Relaxed structures from a DFT study of the aqueous equilibrium [Sb(OH)3] + HSO4⁻ + H2O + H⁺ ⇌ [Sb(SO4)(OH)(H2O)3]; ligand, in any protonation state: sulfate

They can include metastable forms and fragments. Learned potentials proposed many of the starting structures.

A dissolved species (5 H, 7 O, 1 S and 1 Sb atoms, singlet), relaxed in B3LYP-D4 in a continuum of water:
14
pbc="F F F"
Sb -0.982 -0.866 0.297
O -0.412 1.396 -2.794
S -0.3 1.999 -1.481
O -1.169 1.274 -0.485
O 1.175 1.772 -0.959
O -0.518 3.423 -1.417
O -0.613 0.037 2.032
O -0.294 -2.689 1.633
O 0.97 -0.697 -0.265
H 1.277 0.786 -0.712
H -0.686 1.003 1.941
H 0.589 -2.569 2.028
H -0.25 -3.526 1.136
H 1.213 -1.344 -0.951

A dissolved species (3 H, 6 O, 1 S and 1 Sb atoms, singlet), relaxed in B3LYP-D4 in a continuum of water:
11
pbc="F F F"
Sb 1.367 -0.485 1.378
O 1.18 0.885 -0.134
S 0.03 0.926 -1.24
O 0.383 2.018 -2.12
O -1.212 1.168 -0.477
O 0.031 -0.392 -1.873
O -0.742 0 1.798
O 0.904 -2.034 0.26
H -1.293 -0.776 2.018
H -1.143 0.447 0.981
H 0.495 -1.756 -0.591

A dissolved species (5 H, 7 O, 1 S and 1 Sb atoms, singlet), relaxed in B3LYP-D4 in a continuum of water:
14
pbc="F F F"
Sb 0.845 -0.195 0.054
O -1.683 -2.98 -0.977
S -1.592 -1.556 -0.716
O -0.487 -0.913 -1.579
O -2.842 -0.838 -0.865
O -0.98 -1.297 0.677
O 0.81 -0.058 2.548
O -0.128 1.54 0.129
O 1.72 0.92 -1.945
H 1.373 0.667 2.87
H -0.076 0.132 2.901
H -0.698 1.602 0.915
H 1.152 1.651 -2.245
H 2.587 1.326 -1.767

A dissolved species (3 H, 6 O, 1 S and 1 Sb atoms, singlet), relaxed in B3LYP-D4 in a continuum of water:
11
pbc="F F F"
Sb -0.129 -1.087 0.624
O -2.111 -0.374 -0.198
S -1.796 1.124 -0.138
O -0.354 1.021 0.473
O -2.667 1.814 0.788
O -1.722 1.707 -1.459
O 2.051 -0.347 1.052
O 0.368 -1.287 -1.286
H 1.252 -1.683 -1.39
H 2.675 -1.081 1.198
H 2.433 0.192 0.335

A dissolved species (5 H, 7 O, 1 S and 1 Sb atoms, singlet), relaxed in B3LYP-D4 in a continuum of water:
14
pbc="F F F"
Sb 0.721 -0.207 0.04
O -1.676 -2.924 -1.345
S -1.666 -1.564 -0.847
O -0.635 -0.709 -1.621
O -2.961 -0.915 -0.838
O -1.01 -1.496 0.549
O 0.823 -0.39 2.544
O -0.449 1.364 0.397
O 1.589 1.165 -1.853
H 1.649 -0.015 2.894
H 0.112 0.113 2.976
H 0.053 2.1 0.788
H 2.447 1.564 -1.628
H 1.004 1.915 -2.056

A dissolved species (5 H, 7 O, 1 S and 1 Sb atoms, singlet), relaxed in B3LYP-D4 in a continuum of water:
14
pbc="F F F"
Sb -1.348 -0.039 0.603
O -0.137 -1.806 0.604
S 1.393 -1.906 0.308
O 1.768 -3.301 0.457
O 1.554 -1.423 -1.088
O 2.067 -1.011 1.258
O -0.458 0.153 -1.401
O 0.098 0.968 1.496
O -1.993 2.22 0.092
H -1.286 2.787 -0.264
H 0.909 0.414 1.578
H 0.397 -0.401 -1.442
H -0.24 1.069 -1.655
H -2.724 2.274 -0.548

A dissolved species (7 H, 8 O, 1 S and 1 Sb atoms, singlet), relaxed in B3LYP-D4 in a continuum of water:
17
pbc="F F F"
Sb 0.943 -0.23 0.673
O 0.981 -0.308 -1.446
S -0.061 0.316 -2.429
O 0.361 -0.068 -3.769
O -1.365 -0.265 -2.053
O -0.011 1.77 -2.206
O 1.824 1.89 -0.053
O 0.051 -1.095 2.97
O -0.659 -1.801 0.096
O -0.6 1.009 0.914
H -1.327 -1.948 0.789
H -1.378 0.549 1.271
H 0.344 -2.005 3.14
H -1.133 -1.408 -0.685
H -0.919 -1.131 3.014
H 1.26 2.129 -0.828
H 1.691 2.597 0.602

A dissolved species (5 H, 7 O, 1 S and 1 Sb atoms, singlet), relaxed in B3LYP-D4 in a continuum of water:
14
pbc="F F F"
Sb -0.367 1.099 0.487
O 0.466 -0.756 0.098
S -0.214 -2.15 0.421
O -0.657 -2.085 1.811
O 0.815 -3.142 0.162
O -1.355 -2.253 -0.515
O -2.122 0.258 -0.747
O 0.224 1.772 -1.285
O 1.848 1.435 1.225
H -2.003 -0.737 -0.803
H -2.123 0.592 -1.662
H 0.912 2.455 -1.203
H 2.526 1.143 0.588
H 2.051 2.368 1.42

A dissolved species with 12 outer waters (29 H, 19 O, 1 S and 1 Sb atoms, singlet), relaxed in B3LYP-D4 in a continuum of water:
50
pbc="F F F"
Sb -0.886 -2.063 -0.219
O -1.251 -0.772 -4.175
S -1.713 0.003 -3.032
O -2.203 -0.875 -1.939
O -0.468 0.765 -2.429
O -2.662 1.048 -3.372
O -1.281 -0.438 0.856
O 0.729 -2.644 1.22
O 0.636 -1.134 -1.177
H 0.107 0.071 -1.923
H -0.505 -0.068 1.35
H 0.417 -2.918 2.155
H 1.429 -1.958 1.311
H 1.158 -1.741 -1.79
O 2.399 -0.337 0.71
H 1.784 -0.541 -0.036
H 1.868 0.233 1.305
O -0.112 -3.392 3.535
H 0.556 -3.875 4.045
H -0.389 -2.626 4.109
O 0.567 0.812 2.481
H -0.082 1.536 2.665
H 0.566 0.263 3.281
O -2.665 -0.051 3.288
H -2.414 0.893 3.348
H -2.31 -0.318 2.412
O 1.543 -0.8 -4.822
H 0.573 -0.765 -4.697
H 1.871 0.015 -4.37
O -2.699 1.939 0.504
H -2.214 1.09 0.414
H -2.549 2.445 -0.328
O 1.988 -2.633 -2.882
H 1.921 -2.012 -3.657
H 2.934 -2.684 -2.673
O 2.265 1.5 -3.438
H 1.358 1.623 -3.114
H 2.805 1.335 -2.627
O -1.515 2.538 2.835
H -1.531 3.465 3.114
H -1.957 2.498 1.944
O -0.984 -1.319 5.011
H -0.299 -0.682 5.267
H -1.596 -0.819 4.407
O 3.867 1.056 -1.213
H 3.407 0.631 -0.451
H 4.219 1.889 -0.864
O -2.5 3.395 -1.853
H -2.549 2.633 -2.47
H -1.629 3.788 -2.015

A dissolved species with 12 outer waters (29 H, 19 O, 1 S and 1 Sb atoms, singlet), relaxed in B3LYP-D4 in a continuum of water:
50
pbc="F F F"
Sb -2.016 0.196 0.352
O -1.795 -1.991 0.306
S -0.872 -2.866 -0.555
O -1.049 -4.248 -0.118
O -1.243 -2.653 -1.964
O 0.518 -2.389 -0.312
O -2.182 -0.113 -1.874
O -0.016 0.273 0.184
O -1.782 2.445 -0.371
H -1.182 2.976 0.231
H 0.36 -0.637 0.159
H -1.835 -1.008 -2.129
H -1.679 0.592 -2.396
H -1.393 2.471 -1.28
O -0.87 1.895 -2.888
H 0.084 1.669 -2.777
H -0.995 2.286 -3.787
O -0.492 -4.323 2.706
H -0.734 -4.443 1.765
H 0.33 -3.776 2.661
O 1.548 1.073 -1.938
H 1.812 0.169 -2.24
H 0.962 0.88 -1.168
O -0.236 3.796 1.336
H 0.145 4.607 0.966
H 0.533 3.188 1.489
O 2.054 -1.584 -2.498
H 2.968 -1.862 -2.339
H 1.544 -1.939 -1.735
O 3.555 2.139 -0.383
H 3.731 3.052 -0.656
H 2.897 1.796 -1.038
O -1.449 -0.17 2.798
H -1.811 -1.059 3.102
H -1.919 0.496 3.326
O -2.309 -2.531 3.633
H -3.161 -2.763 3.234
H -1.67 -3.215 3.294
O 1.697 -2.69 2.236
H 1.586 -1.814 2.678
H 1.363 -2.556 1.325
O 1.27 -0.251 3.484
H 0.303 -0.213 3.311
H 1.621 0.481 2.933
O 1.654 1.852 1.633
H 1.045 1.27 1.114
H 2.408 2.009 1.019
O -1.34 2.969 -5.36
H -1.168 3.923 -5.404
H -0.791 2.591 -6.065

A dissolved species with 12 outer waters (31 H, 20 O, 1 S and 1 Sb atoms, singlet), relaxed in B3LYP-D4 in a continuum of water:
53
pbc="F F F"
Sb -0.824 -0.096 -0.975
O 0.481 1.858 -3.762
S 0.612 2.612 -2.523
O -0.442 2.177 -1.538
O 1.973 2.212 -1.854
O 0.634 4.046 -2.669
O -0.972 0.412 0.975
O -0.49 -2.354 -0.256
O 1.243 0.033 -0.871
H 1.848 1.258 -1.454
H -0.086 0.629 1.365
H -0.737 -2.422 0.699
H 0.476 -2.572 -0.339
H 1.683 -0.86 -0.882
O -3.304 0.953 -0.866
H -3.838 0.126 -0.763
H -3.389 1.43 -0.015
O 2.144 -2.505 -0.776
H 2.928 -2.562 -0.174
H 2.445 -2.638 -1.708
O -4.598 -1.439 -0.641
H -5.551 -1.428 -0.811
H -4.505 -1.766 0.29
O -4.218 -2.343 1.915
H -4.694 -1.803 2.564
H -3.261 -2.197 2.11
O 1.63 0.95 1.686
H 1.707 0.68 0.742
H 1.658 1.941 1.683
O 0.489 -0.97 -4.039
H 0.533 0.006 -3.966
H 0.073 -1.138 -4.898
O -0.996 4.013 0.541
H -1.681 3.537 1.059
H -0.849 3.423 -0.227
O 4.216 -2.494 0.988
H 4.007 -1.806 1.67
H 4.315 -3.32 1.484
O -1.528 -1.932 2.234
H -1.081 -2.037 3.088
H -1.358 -1 1.943
O -2.836 2.217 1.624
H -3.245 2.09 2.493
H -2.142 1.514 1.535
O 1.512 3.676 1.595
H 1.573 4.119 2.455
H 0.587 3.845 1.28
O 3.645 -0.515 2.803
H 3.32 -0.868 3.646
H 2.906 0.047 2.457
O 2.625 -2.599 -3.462
H 1.911 -1.965 -3.719
H 3.451 -2.174 -3.738
